Relaxed surfaces of GaNi2Si3 (R-3m)

Miller indices refer to the conventional cell with roughly a = 3.9 Å, c = 37.9 Å. A slab's termination, or an adsorbate's site, needn't be the most stable one. Unless it was free, the lattice is the bulk crystal's, which may come from another functional.

A (0001) slab (2 Ga, 4 Ni and 6 Si atoms), relaxed in r2SCAN:
12
Lattice="3.8201 0 0 -1.9101 3.3083 0 0 0 25.0976" pbc="T T F"
Ga 0 0 7.004
Ni 0 2.206 7.935
Si 1.91 1.103 8.607
Si 0 2.206 10.172
Ni 1.91 1.103 11.008
Si 0 0 11.774
Si 1.91 1.103 13.324
Ni 0 0 14.09
Si 0 2.206 14.926
Si 0 0 16.49
Ni 0 2.206 17.162
Ga 1.91 1.103 18.093

A (0001) slab with H added as an adsorbate (6 Ga, 1 H, 12 Ni and 18 Si atoms), relaxed in r2SCAN with the first 18 atoms held:
37
Lattice="0 6.6166 0 -5.7302 3.3083 0 0 0 25.0976" pbc="T T F"
Ga 0 0 5.754
Ga -1.91 3.308 5.754
Ga -3.82 6.617 5.754
Ni -3.82 2.206 6.685
Ni 0 2.206 6.685
Ni -1.91 5.514 6.685
Si -1.91 1.103 7.357
Si -3.82 4.411 7.357
Si 0 4.411 7.357
Si -3.82 2.206 8.922
Si 0 2.206 8.922
Si -1.91 5.514 8.922
Ni -1.91 1.103 9.758
Ni -3.82 4.411 9.758
Ni 0 4.411 9.758
Si 0 0 10.524
Si -1.91 3.308 10.524
Si -3.82 6.617 10.524
Si -3.813 4.407 12.066
Si -0.001 4.414 12.065
Si -1.913 7.718 12.065
Ni -5.728 3.316 12.858
Ni -1.899 3.302 12.874
Ni -3.826 6.611 12.858
Si -5.726 5.511 13.705
Si -1.908 5.516 13.669
Si -3.821 8.819 13.669
Si -0.008 0.013 15.211
Si -1.899 3.302 15.244
Si -3.836 6.617 15.211
Ni -3.837 2.222 15.925
Ni -1.933 5.52 15.925
Ni -5.729 5.513 16.02
Ga -0.013 4.475 16.79
Ga -1.972 7.698 16.79
Ga -3.76 4.376 16.865
H -5.248 5.236 17.503

A (0001) slab with H added as an adsorbate (6 Ga, 1 H, 12 Ni and 18 Si atoms), relaxed in r2SCAN with the first 18 atoms held:
37
Lattice="0 6.6166 0 -5.7302 3.3083 0 0 0 25.0976" pbc="T T F"
Ga 0 0 5.754
Ga -1.91 3.308 5.754
Ga -3.82 6.617 5.754
Ni -3.82 2.206 6.685
Ni 0 2.206 6.685
Ni -1.91 5.514 6.685
Si -1.91 1.103 7.357
Si -3.82 4.411 7.357
Si 0 4.411 7.357
Si -3.82 2.206 8.922
Si 0 2.206 8.922
Si -1.91 5.514 8.922
Ni -1.91 1.103 9.758
Ni -3.82 4.411 9.758
Ni 0 4.411 9.758
Si 0 0 10.524
Si -1.91 3.308 10.524
Si -3.82 6.617 10.524
Si -1.91 1.103 12.078
Si -3.82 4.411 12.09
Si 0 4.411 12.09
Ni -0.006 0.003 12.834
Ni -1.91 3.302 12.834
Ni -3.814 6.62 12.834
Si -3.817 2.204 13.629
Si -0.003 2.204 13.629
Si -1.91 5.517 13.629
Si -0.03 0.017 15.265
Si -1.91 3.274 15.265
Si -3.791 6.634 15.265
Ni -3.834 2.214 15.847
Ni -5.716 5.522 15.847
Ni -1.91 5.497 15.847
Ga -3.82 4.411 16.8
Ga 0 4.411 16.8
Ga -1.91 1.103 16.889
H -1.91 1.103 18.44

A (0001) slab with CO added as an adsorbate (1 C, 6 Ga, 12 Ni, 1 O and 18 Si atoms), relaxed in r2SCAN with the first 18 atoms held:
38
Lattice="0 6.6166 0 -5.7302 3.3083 0 0 0 25.0976" pbc="T T F"
Ga 0 0 5.754
Ga -1.91 3.308 5.754
Ga -3.82 6.617 5.754
Ni -3.82 2.206 6.685
Ni 0 2.206 6.685
Ni -1.91 5.514 6.685
Si -1.91 1.103 7.357
Si -3.82 4.411 7.357
Si 0 4.411 7.357
Si -3.82 2.206 8.922
Si 0 2.206 8.922
Si -1.91 5.514 8.922
Ni -1.91 1.103 9.758
Ni -3.82 4.411 9.758
Ni 0 4.411 9.758
Si 0 0 10.524
Si -1.91 3.308 10.524
Si -3.82 6.617 10.524
Si -3.81 4.405 12.061
Si 0 4.423 12.061
Si -1.92 7.713 12.061
Ni 0 0.024 12.87
Ni -1.889 3.296 12.87
Ni -3.841 6.605 12.87
Si -3.82 2.205 13.642
Si -1.91 5.514 13.642
Si 0 2.206 13.738
Si 0 0.036 15.22
Si -1.879 3.29 15.22
Si -3.852 6.598 15.219
Ni -3.82 2.205 15.885
Ni -1.91 5.514 15.885
Ni 0 2.206 16.205
Ga -3.696 4.339 16.788
Ga 0 4.555 16.788
Ga -2.034 7.648 16.787
C -5.729 5.514 17.971
O -5.729 5.514 19.13
